Relaxed crystal structures

MgZr3N4 (I4/mmm), relaxed in PBEsol:
{"group": "I4/mmm", "cell": {"a": 4.503, "c": 9.045}, "sites": [["Mg", "2a", 0, 0, 0], ["Zr", "2b", 0, 0, 0.5], ["Zr", "4d", 0, 0.5, 0.25], ["N", "4c", 0, 0.5, 0], ["N", "4e", 0, 0, 0.247]]}
